Relaxed structures from a DFT study of Sc on Mo's site at the 1/2⟨111⟩ 71° mixed dislocation in Mo (Im-3m)

They can include metastable forms and reference structures, such as a clean host or a free molecule. Learned potentials proposed many of the starting structures, and made any amorphous part.

The defect in the dipole's cell (Mo608Sc), relaxed in PBEsol with the first 423 atoms held:
609
Lattice="37.2058 0 -0.4518 1.2365 31.0146 0.4354 0 0 8.1315" pbc="T T T"
Mo 25.064 1.937 -0.149
Mo 32.927 1.933 -0.083
Mo 28.993 4.07 -0.117
Mo 36.82 4.25 -0.085
Mo 21.181 4.267 -0.144
Mo 25.13 6.333 -0.12
Mo 32.86 6.316 -0.112
Mo 17.371 6.608 -0.111
Mo 28.992 8.49 -0.117
Mo 36.648 8.634 -0.127
Mo 21.357 8.67 -0.1
Mo 32.789 10.741 -0.128
Mo 25.204 10.775 -0.101
Mo 21.506 13.174 -0.055
Mo 13.905 9.036 0.001
Mo 17.725 11.089 -0.047
Mo 14.124 13.567 0.037
Mo 17.855 15.637 0.018
Mo 10.41 11.468 0.111
Mo 10.399 15.875 0.106
Mo 6.924 9.01 0.228
Mo 6.688 13.537 0.182
Mo 2.95 15.581 0.2
Mo 22.271 30.952 0.219
Mo 3.434 6.584 0.337
Mo 3.089 11.046 0.273
Mo 3.693 2.279 0.429
Mo 7.634 4.643 0.438
Mo 38.205 30.953 0.424
Mo 7.77 0.3 0.521
Mo 15.705 0.194 0.643
Mo 11.747 2.535 0.604
Mo 19.779 2.158 0.719
Mo 15.888 4.507 0.737
Mo 11.963 6.821 0.708
Mo 27.685 1.873 0.775
Mo 35.569 2.031 0.842
Mo 31.592 4.093 0.797
Mo 23.794 4.17 0.767
Mo 27.705 6.286 0.785
Mo 35.445 6.386 0.794
Mo 19.969 6.503 0.786
Mo 31.546 8.502 0.784
Mo 23.896 8.584 0.795
Mo 16.336 8.886 0.841
Mo 27.727 10.72 0.792
Mo 35.31 10.815 0.764
Mo 20.198 10.967 0.831
Mo 23.987 13.062 0.827
Mo 16.582 13.432 0.902
Mo 20.321 15.509 0.894
Mo 5.072 28.987 0.946
Mo 9.275 9.206 1.041
Mo 12.848 11.391 0.952
Mo 9.16 13.642 1.036
Mo 12.898 15.846 0.98
Mo 16.654 17.957 0.961
Mo 9.136 18.08 1.014
Mo 20.443 20.052 0.958
Mo 5.331 20.204 1.024
Mo 12.914 20.298 0.997
Mo 16.745 22.435 0.993
Mo 9.094 22.517 1.004
Mo 20.672 24.516 1.003
Mo 5.196 24.632 0.994
Mo 12.935 24.733 1.003
Mo 16.847 26.849 1.021
Mo 9.049 26.926 0.991
Mo 12.955 29.146 1.013
Mo 5.542 11.198 1.137
Mo 5.418 15.718 1.07
Mo 20.862 28.861 1.069
Mo 24.936 30.825 1.146
Mo 6.079 6.699 1.244
Mo 1.978 8.735 1.219
Mo 1.771 13.242 1.159
Mo 2.253 4.361 1.279
Mo 2.436 0.066 1.365
Mo 6.379 2.417 1.367
Mo 10.411 0.344 1.469
Mo 10.405 4.759 1.465
Mo 18.37 0.067 1.57
Mo 22.428 2.039 1.639
Mo 14.434 2.425 1.569
Mo 30.302 1.872 1.702
Mo 26.396 4.1 1.68
Mo 34.199 4.157 1.712
Mo 18.549 4.379 1.656
Mo 30.28 6.28 1.691
Mo 22.553 6.41 1.687
Mo 14.726 6.717 1.691
Mo 26.442 8.519 1.693
Mo 34.1 8.553 1.686
Mo 18.83 8.77 1.719
Mo 30.258 10.707 1.687
Mo 22.694 10.862 1.719
Mo 15.277 11.234 1.798
Mo 19.039 13.299 1.776
Mo 19.135 17.845 1.843
Mo 11.562 9.219 1.891
Mo 11.65 13.653 1.893
Mo 7.902 15.827 1.942
Mo 15.384 15.757 1.855
Mo 11.649 18.09 1.903
Mo 15.437 20.244 1.889
Mo 7.852 20.278 1.916
Mo 19.283 22.349 1.888
Mo 11.648 22.529 1.905
Mo 7.78 24.703 1.9
Mo 15.511 24.686 1.909
Mo 3.821 26.769 1.873
Mo 19.46 26.752 1.932
Mo 11.648 26.949 1.905
Mo 7.714 29.086 1.871
Mo 15.577 29.082 1.937
Mo 7.973 11.368 1.982
Mo 4.231 13.387 2.03
Mo 0.83 6.478 2.149
Mo 4.482 8.855 2.097
Mo 0.609 10.919 2.105
Mo 1.02 2.149 2.216
Mo 4.919 4.491 2.198
Mo 8.834 6.815 2.218
Mo 5.109 0.192 2.293
Mo 9.07 2.532 2.331
Mo 13.05 0.301 2.416
Mo 17.114 2.289 2.507
Mo 13.177 4.653 2.495
Mo 25.064 1.937 2.562
Mo 32.927 1.933 2.628
Mo 28.993 4.07 2.593
Mo 36.82 4.25 2.625
Mo 21.181 4.267 2.567
Mo 25.13 6.333 2.59
Mo 32.86 6.316 2.599
Mo 17.371 6.608 2.6
Mo 28.992 8.49 2.594
Mo 36.648 8.634 2.584
Mo 21.357 8.67 2.61
Mo 32.789 10.741 2.583
Mo 25.204 10.775 2.61
Mo 13.905 9.036 2.712
Mo 17.725 11.089 2.663
Mo 21.506 13.174 2.656
Mo 14.124 13.567 2.748
Mo 17.855 15.637 2.729
Mo 2.414 28.87 2.735
Mo 10.41 11.467 2.822
Mo 10.399 15.875 2.816
Mo 6.629 18.014 2.839
Mo 14.158 18.044 2.789
Mo 17.947 20.157 2.78
Mo 10.383 20.311 2.812
Mo 6.541 22.465 2.813
Mo 14.199 22.5 2.805
Mo 18.088 24.609 2.811
Mo 10.36 24.739 2.807
Mo 6.441 26.862 2.786
Mo 14.244 26.919 2.819
Mo 10.339 29.147 2.796
Mo 6.924 9.01 2.939
Mo 6.688 13.537 2.893
Mo 2.95 15.581 2.911
Mo 18.212 28.98 2.86
Mo 22.271 30.952 2.93
Mo 3.434 6.584 3.047
Mo 3.089 11.046 2.983
Mo 3.693 2.279 3.139
Mo 7.634 4.643 3.148
Mo 38.205 30.953 3.135
Mo 7.77 0.3 3.232
Mo 11.747 2.535 3.315
Mo 15.705 0.194 3.353
Mo 19.779 2.158 3.43
Mo 15.888 4.507 3.448
Mo 11.963 6.821 3.419
Mo 27.685 1.873 3.485
Mo 31.592 4.093 3.508
Mo 23.794 4.17 3.477
Mo 27.705 6.286 3.495
Mo 35.445 6.386 3.505
Mo 19.969 6.503 3.497
Mo 31.546 8.502 3.495
Mo 23.896 8.584 3.505
Mo 27.727 10.72 3.502
Mo 35.31 10.815 3.475
Mo 20.198 10.967 3.542
Mo 23.987 13.062 3.537
Mo 35.569 2.031 3.553
Mo 16.336 8.886 3.552
Mo 16.582 13.432 3.612
Mo 20.321 15.509 3.605
Mo 12.848 11.391 3.662
Mo 9.16 13.642 3.746
Mo 12.898 15.846 3.691
Mo 16.654 17.957 3.672
Mo 9.136 18.08 3.725
Mo 20.443 20.052 3.668
Mo 5.331 20.204 3.735
Mo 12.914 20.298 3.707
Mo 16.745 22.435 3.704
Mo 9.094 22.517 3.714
Mo 20.672 24.516 3.713
Mo 5.196 24.632 3.704
Mo 12.935 24.733 3.714
Mo 16.847 26.849 3.732
Mo 9.049 26.926 3.701
Mo 5.072 28.987 3.657
Mo 12.955 29.146 3.724
Mo 9.274 9.205 3.752
Mo 5.542 11.198 3.848
Mo 5.418 15.718 3.78
Mo 20.862 28.861 3.78
Mo 1.978 8.735 3.929
Mo 1.771 13.242 3.869
Mo 24.936 30.825 3.857
Mo 2.253 4.361 3.99
Mo 6.079 6.699 3.954
Mo 2.436 0.066 4.075
Mo 6.379 2.417 4.078
Mo 10.411 0.344 4.179
Mo 10.405 4.759 4.176
Mo 18.37 0.067 4.28
Mo 22.428 2.039 4.349
Mo 14.434 2.425 4.279
Mo 30.302 1.872 4.413
Mo 26.396 4.1 4.39
Mo 34.199 4.157 4.423
Mo 18.549 4.379 4.367
Mo 30.28 6.28 4.402
Mo 22.553 6.41 4.398
Mo 14.726 6.717 4.402
Mo 26.442 8.519 4.404
Mo 34.1 8.553 4.396
Mo 18.83 8.77 4.429
Mo 30.258 10.707 4.397
Mo 22.694 10.862 4.429
Mo 15.277 11.234 4.509
Mo 19.039 13.299 4.487
Mo 11.562 9.219 4.602
Mo 11.65 13.653 4.603
Mo 15.384 15.757 4.565
Mo 19.135 17.845 4.553
Mo 11.649 18.09 4.613
Mo 15.437 20.244 4.6
Mo 7.852 20.278 4.627
Mo 19.283 22.349 4.599
Mo 11.648 22.529 4.616
Mo 7.78 24.703 4.61
Mo 15.511 24.686 4.619
Mo 3.821 26.769 4.584
Mo 19.46 26.752 4.642
Mo 11.648 26.949 4.616
Mo 7.714 29.086 4.581
Mo 15.577 29.082 4.647
Mo 7.973 11.368 4.693
Mo 4.231 13.387 4.741
Mo 7.902 15.827 4.653
Mo 4.482 8.855 4.808
Mo 0.609 10.919 4.816
Mo 1.02 2.149 4.926
Mo 4.919 4.491 4.909
Mo 0.83 6.478 4.86
Mo 8.834 6.815 4.928
Mo 5.109 0.192 5.004
Mo 9.07 2.532 5.041
Mo 13.05 0.301 5.126
Mo 17.114 2.289 5.218
Mo 13.177 4.653 5.205
Mo 25.064 1.937 5.272
Mo 32.927 1.933 5.338
Mo 28.993 4.07 5.304
Mo 36.82 4.25 5.336
Mo 21.181 4.267 5.277
Mo 25.13 6.333 5.301
Mo 32.86 6.316 5.309
Mo 17.371 6.608 5.31
Mo 28.992 8.49 5.304
Mo 36.648 8.634 5.294
Mo 21.357 8.67 5.321
Mo 32.788 10.741 5.293
Mo 25.204 10.775 5.32
Mo 13.905 9.036 5.422
Mo 17.725 11.089 5.374
Mo 21.506 13.174 5.366
Mo 17.855 15.637 5.439
Mo 2.414 28.87 5.445
Mo 10.41 11.467 5.532
Mo 14.124 13.567 5.459
Mo 10.399 15.875 5.527
Mo 14.158 18.044 5.5
Mo 17.947 20.157 5.49
Mo 10.383 20.311 5.522
Mo 6.541 22.465 5.524
Mo 14.199 22.5 5.516
Mo 18.088 24.609 5.522
Mo 10.36 24.739 5.518
Mo 6.441 26.862 5.497
Mo 14.244 26.919 5.529
Mo 10.339 29.147 5.507
Mo 6.924 9.01 5.649
Mo 6.688 13.537 5.603
Mo 2.95 15.581 5.621
Mo 6.629 18.014 5.55
Mo 18.212 28.98 5.57
Mo 22.271 30.952 5.64
Mo 3.089 11.046 5.694
Mo 3.693 2.279 5.85
Mo 3.434 6.584 5.758
Mo 38.205 30.953 5.845
Mo 7.77 0.3 5.942
Mo 7.634 4.642 5.859
Mo 11.747 2.535 6.025
Mo 15.705 0.194 6.064
Mo 19.779 2.158 6.14
Mo 11.963 6.821 6.129
Mo 27.685 1.873 6.196
Mo 31.592 4.093 6.218
Mo 23.794 4.17 6.188
Mo 15.888 4.507 6.158
Mo 27.705 6.286 6.206
Mo 35.445 6.386 6.215
Mo 19.969 6.503 6.207
Mo 31.546 8.502 6.205
Mo 23.896 8.584 6.216
Mo 27.727 10.72 6.213
Mo 35.31 10.815 6.185
Mo 23.987 13.062 6.248
Mo 35.569 2.031 6.263
Mo 16.336 8.886 6.262
Mo 20.198 10.967 6.252
Mo 16.582 13.432 6.323
Mo 20.321 15.509 6.315
Mo 12.848 11.39 6.373
Mo 12.898 15.846 6.401
Mo 16.654 17.957 6.382
Mo 9.136 18.08 6.435
Mo 20.443 20.052 6.379
Mo 5.331 20.204 6.445
Mo 12.914 20.298 6.418
Mo 16.745 22.435 6.415
Mo 9.094 22.517 6.425
Mo 20.672 24.516 6.424
Mo 5.196 24.632 6.415
Mo 12.935 24.733 6.424
Mo 16.847 26.849 6.442
Mo 9.049 26.926 6.412
Mo 5.072 28.987 6.367
Mo 12.955 29.146 6.434
Mo 9.274 9.206 6.463
Mo 9.16 13.642 6.457
Mo 5.418 15.718 6.491
Mo 20.862 28.861 6.49
Mo 1.978 8.735 6.64
Mo 5.542 11.198 6.558
Mo 1.771 13.242 6.58
Mo 24.936 30.826 6.567
Mo 2.253 4.361 6.7
Mo 6.079 6.699 6.665
Mo 2.436 0.066 6.786
Mo 6.379 2.417 6.789
Mo 10.411 0.344 6.89
Mo 10.405 4.758 6.887
Mo 18.37 0.067 6.991
Mo 14.434 2.425 6.99
Mo 30.302 1.872 7.124
Mo 22.428 2.039 7.06
Mo 26.396 4.1 7.101
Mo 34.199 4.157 7.134
Mo 18.549 4.379 7.078
Mo 30.28 6.28 7.113
Mo 22.553 6.41 7.109
Mo 14.726 6.717 7.113
Mo 26.442 8.519 7.115
Mo 34.1 8.553 7.107
Mo 18.83 8.77 7.14
Mo 30.258 10.707 7.108
Mo 22.694 10.862 7.14
Mo 15.277 11.234 7.22
Mo 19.039 13.299 7.198
Mo 11.562 9.219 7.313
Mo 11.65 13.653 7.314
Mo 15.384 15.757 7.276
Mo 19.135 17.845 7.264
Mo 11.649 18.09 7.324
Mo 15.437 20.244 7.311
Mo 7.852 20.278 7.338
Mo 19.283 22.349 7.31
Mo 11.648 22.529 7.327
Mo 7.78 24.703 7.321
Mo 15.511 24.686 7.33
Mo 3.821 26.769 7.295
Mo 11.648 26.949 7.327
Mo 7.714 29.086 7.292
Mo 7.973 11.368 7.404
Mo 7.902 15.827 7.364
Mo 19.46 26.752 7.353
Mo 15.577 29.082 7.358
Mo 4.482 8.855 7.519
Mo 0.609 10.919 7.527
Mo 4.231 13.387 7.452
Mo 1.02 2.149 7.637
Mo 4.919 4.491 7.62
Mo 0.83 6.478 7.571
Mo 8.834 6.815 7.639
Mo 5.109 0.192 7.715
Mo 13.05 0.301 7.837
Mo 9.07 2.532 7.752
Mo 17.114 2.289 7.929
Mo 13.177 4.653 7.916
Mo 14.158 18.044 8.211
Mo 17.947 20.157 8.201
Mo 10.383 20.311 8.233
Mo 6.541 22.465 8.235
Mo 14.199 22.5 8.227
Mo 18.088 24.609 8.233
Mo 10.36 24.739 8.229
Mo 6.441 26.862 8.208
Mo 14.244 26.919 8.24
Mo 2.414 28.87 8.156
Mo 10.339 29.147 8.218
Mo 6.629 18.014 8.261
Mo 18.212 28.98 8.281
Mo 36.504 13.11 -0.171
Mo 32.738 15.196 -0.155
Mo 28.992 12.927 -0.114
Mo 25.256 15.257 -0.067
Mo 21.6 17.718 0.012
Mo 25.355 19.775 -0.01
Mo 21.805 22.249 0.072
Mo 25.929 24.295 0.102
Mo 22.095 26.639 0.133
Mo 26.209 28.59 0.223
Mo 30.247 26.273 0.337
Mo 30.229 30.678 0.322
Mo 34.269 28.609 0.421
Mo 34.572 24.322 0.543
Mo 35.092 19.822 0.646
Mo 35.219 15.306 0.715
Sc 31.315 21.902 0.742
Mo 31.506 12.938 0.774
Mo 27.744 15.17 0.808
Mo 31.478 17.374 0.751
Mo 27.78 19.613 0.833
Mo 24.055 17.58 0.886
Mo 24.301 22.129 0.944
Mo 1.452 22.282 1.022
Mo 1.187 26.657 0.96
Mo 1.662 17.777 1.082
Mo 28.712 24.2 1.106
Mo 24.759 26.507 1.055
Mo 28.897 28.483 1.189
Mo 32.874 30.723 1.269
Mo 37.208 24.432 1.449
Mo 33.029 26.396 1.363
Mo 36.953 28.742 1.359
Mo 37.546 19.974 1.513
Mo 37.691 15.438 1.587
Mo 33.95 17.481 1.61
Mo 33.738 22.001 1.569
Mo 26.482 12.971 1.709
Mo 34.012 13.006 1.659
Mo 30.242 15.143 1.68
Mo 26.516 17.443 1.748
Mo 30.213 19.536 1.681
Mo 22.784 15.379 1.769
Mo 22.912 19.927 1.834
Mo 26.719 21.972 1.793
Mo 3.996 22.382 1.915
Mo 23.274 24.409 1.9
Mo 4.137 17.908 1.959
Mo 27.472 26.362 2.017
Mo 23.53 28.727 1.993
Mo 27.59 30.717 2.085
Mo 31.578 28.496 2.173
Mo 35.535 30.83 2.206
Mo 31.842 24.228 2.316
Mo 35.732 26.534 2.301
Mo 36.145 22.162 2.391
Mo 36.503 13.113 2.539
Mo 36.407 17.633 2.468
Mo 32.653 19.666 2.507
Mo 28.992 12.926 2.595
Mo 32.739 15.193 2.556
Mo 25.256 15.258 2.642
Mo 28.995 17.365 2.601
Mo 29.057 21.788 2.616
Mo 21.6 17.718 2.722
Mo 25.355 19.775 2.7
Mo 2.826 20.098 2.845
Mo 21.808 22.25 2.78
Mo 25.926 24.298 2.814
Mo 2.607 24.54 2.8
Mo 22.095 26.639 2.843
Mo 26.212 28.589 2.935
Mo 30.247 26.272 3.041
Mo 30.229 30.678 3.032
Mo 34.272 28.612 3.133
Mo 34.574 24.328 3.257
Mo 35.221 15.302 3.428
Mo 35.094 19.815 3.361
Mo 31.506 12.94 3.485
Mo 27.742 15.165 3.518
Mo 31.482 17.37 3.465
Mo 27.777 19.613 3.55
Mo 31.347 21.831 3.497
Mo 24.056 17.58 3.596
Mo 24.298 22.128 3.656
Mo 1.463 22.282 3.732
Mo 1.186 26.656 3.671
Mo 1.661 17.777 3.793
Mo 28.719 24.204 3.817
Mo 24.76 26.506 3.766
Mo 28.897 28.487 3.901
Mo 32.873 30.725 3.979
Mo 33.029 26.398 4.066
Mo 36.956 28.744 4.069
Mo 37.548 19.975 4.22
Mo 37.211 24.431 4.156
Mo 37.692 15.438 4.297
Mo 33.948 17.485 4.317
Mo 33.717 22.016 4.261
Mo 26.483 12.973 4.42
Mo 34.012 13.003 4.368
Mo 30.241 15.142 4.388
Mo 30.22 19.543 4.385
Mo 22.784 15.379 4.479
Mo 26.515 17.441 4.456
Mo 22.909 19.924 4.544
Mo 26.723 21.969 4.494
Mo 3.991 22.382 4.625
Mo 23.273 24.412 4.609
Mo 4.137 17.908 4.669
Mo 27.476 26.357 4.728
Mo 23.531 28.727 4.703
Mo 27.59 30.717 4.796
Mo 31.578 28.497 4.882
Mo 35.535 30.829 4.918
Mo 31.834 24.24 4.987
Mo 35.73 26.535 5.013
Mo 36.157 22.163 5.105
Mo 36.404 17.633 5.182
Mo 32.664 19.648 5.221
Mo 28.992 12.925 5.307
Mo 36.503 13.112 5.25
Mo 32.741 15.194 5.27
Mo 28.991 17.359 5.314
Mo 29.047 21.778 5.322
Mo 25.254 15.256 5.354
Mo 21.6 17.718 5.433
Mo 25.354 19.776 5.411
Mo 21.811 22.248 5.492
Mo 25.931 24.295 5.524
Mo 2.608 24.541 5.513
Mo 2.827 20.097 5.558
Mo 22.095 26.639 5.554
Mo 26.21 28.589 5.645
Mo 30.23 30.678 5.744
Mo 30.246 26.279 5.752
Mo 34.275 28.617 5.842
Mo 34.586 24.325 5.961
Mo 35.222 15.3 6.137
Mo 35.098 19.823 6.064
Mo 31.346 21.849 6.129
Mo 31.505 12.94 6.194
Mo 27.743 15.167 6.227
Mo 31.473 17.371 6.168
Mo 24.056 17.58 6.306
Mo 27.782 19.603 6.252
Mo 24.287 22.128 6.361
Mo 1.456 22.282 6.442
Mo 1.185 26.656 6.381
Mo 1.662 17.776 6.502
Mo 28.745 24.197 6.534
Mo 24.76 26.505 6.476
Mo 28.895 28.485 6.612
Mo 32.873 30.725 6.69
Mo 33.028 26.396 6.777
Mo 36.954 28.743 6.781
Mo 37.548 19.973 6.934
Mo 37.211 24.434 6.869
Mo 37.691 15.439 7.009
Mo 33.943 17.494 7.031
Mo 33.695 22.013 6.966
Mo 26.483 12.973 7.131
Mo 34.012 13.005 7.08
Mo 30.242 15.142 7.102
Mo 30.235 19.56 7.1
Mo 22.784 15.379 7.191
Mo 26.513 17.441 7.169
Mo 26.717 21.966 7.203
Mo 22.91 19.925 7.256
Mo 3.993 22.383 7.337
Mo 23.273 24.411 7.321
Mo 4.138 17.907 7.381
Mo 27.474 26.358 7.435
Mo 23.53 28.727 7.414
Mo 27.59 30.717 7.507
Mo 31.577 28.496 7.595
Mo 35.537 30.833 7.628
Mo 31.874 24.28 7.652
Mo 35.729 26.531 7.724
Mo 36.154 22.164 7.812
Mo 36.405 17.634 7.889
Mo 32.667 19.641 7.924
Mo 28.989 17.356 8.021
Mo 28.997 21.763 8.012
Mo 2.607 24.539 8.222
Mo 2.825 20.099 8.267
